Relaxed structures: P4/mmm MnPt(101) on R-3 La4Ti3O12(0001)

1 cell of MnPt(101) on 1 of La4Ti3O12(0001), with [1-1-1] along [1-210]; the film is strained by +4.1% and −1.8% in the plane and −1.3% along its normal. The learned potential PET-MAD placed the film on the substrate, for up to three pairs of terminations. DFT then relaxed up to 6 Å on each side of the interface, with the rest of the substrate held and the rest of the film rigid, and the same atoms of each slab alone.

The interface (12 La, 12 Mn, 36 O, 12 Pt and 9 Ti atoms), relaxed in r2SCAN+rVV10:
81
Lattice="5.5496 0 0 -2.7748 4.8061 0 0 0 50.4" pbc="T T F"
La 0 3.211 6.547
O 3.93 0.423 6.577
O 1.173 1.196 6.578
O 3.224 3.193 6.577
Ti 2.774 1.603 7.357
La 5.548 0.001 8.485
O -1.185 2.112 8.697
O 1.534 2.727 8.69
O -0.358 4.768 8.688
Ti 0 3.204 9.828
O 0.339 1.615 10.882
O -1.54 3.713 10.885
O 1.22 4.294 10.874
La 2.775 1.602 10.981
Ti 0 0 12.165
O 1.602 0.502 12.98
O 4.314 1.136 12.98
O 2.409 3.168 12.98
La 0 3.204 13.283
La 2.775 1.602 14.981
O 0.366 1.638 15.283
O -1.539 3.67 15.283
O 1.173 4.304 15.283
Ti 0 0 16.099
La 0 3.204 17.282
O 1.549 0.525 17.399
O 4.321 1.079 17.399
O 2.454 3.202 17.399
Ti 2.775 1.602 18.479
O 3.095 0.002 19.558
O 1.229 2.125 19.558
O 4.001 2.679 19.558
La 0 0 19.675
Ti 0 3.204 20.859
O -0.366 1.566 21.674
O 1.602 3.706 21.674
O -1.235 4.34 21.674
La 2.775 1.602 21.976
La 0 0 23.675
O 3.141 0.036 23.977
O 1.236 2.068 23.977
O 3.948 2.702 23.977
Ti 0 3.204 24.792
La 2.787 1.603 25.986
O 1.641 3.773 25.984
O -0.256 1.652 26.146
O -1.175 4.281 26.145
Ti 2.763 4.793 27.144
O 3.949 0.485 28.174
O 2.99 3.195 28.237
O 1.184 1.012 28.37
La -0.009 3.188 28.419
Ti 2.787 1.593 29.602
O -1.139 2.134 30.215
La 0.003 0.008 30.444
O 2.6 0.029 30.566
O 1.62 2.641 30.585
Mn 2.726 0.012 32.705
Mn 1.395 2.485 32.704
Pt -1.381 2.452 33.038
Pt -0.006 0.07 33.125
Pt 2.422 1.447 35.066
Pt 1.058 3.867 35.107
Mn -0.309 1.522 35.215
Mn -1.667 3.851 35.205
Mn 3.706 0.595 37.337
Mn 2.321 2.99 37.335
Pt 0.948 0.599 37.378
Pt -0.44 3.004 37.4
Mn 0.808 2.118 39.582
Pt 3.582 2.118 39.582
Mn -0.58 4.521 39.582
Pt 2.195 4.521 39.582
Pt 2.022 1.217 41.788
Mn 4.797 1.217 41.788
Pt 0.635 3.62 41.788
Mn 3.409 3.62 41.788
Pt 0.462 0.316 43.993
Mn 3.237 0.316 43.993
Pt -0.926 2.719 43.993
Mn 1.849 2.719 43.993

The strained slab of P4/mmm MnPt(101) alone (12 Mn and 12 Pt atoms), relaxed in r2SCAN+rVV10:
24
Lattice="5.5496 0 0 -2.7748 4.8061 0 0 0 25.6" pbc="T T F"
Mn 2.98 0.103 7.21
Mn 1.593 2.507 7.21
Pt 0.233 0.127 7.316
Pt -1.154 2.529 7.316
Mn 0.008 1.592 9.461
Pt 2.764 1.577 9.479
Mn -1.379 3.995 9.461
Pt 1.376 3.98 9.479
Pt 1.259 0.713 11.7
Mn 4.037 0.714 11.682
Pt -0.128 3.116 11.7
Mn 2.65 3.117 11.682
Mn 1.111 2.227 13.903
Pt 3.886 2.227 13.903
Mn -0.276 4.63 13.903
Pt 2.499 4.63 13.903
Mn -0.449 1.327 16.108
Pt 2.326 1.327 16.108
Mn -1.836 3.729 16.108
Pt 0.939 3.729 16.108
Pt 0.766 0.426 18.313
Mn 3.541 0.426 18.313
Pt -0.622 2.829 18.313
Mn 2.153 2.829 18.313
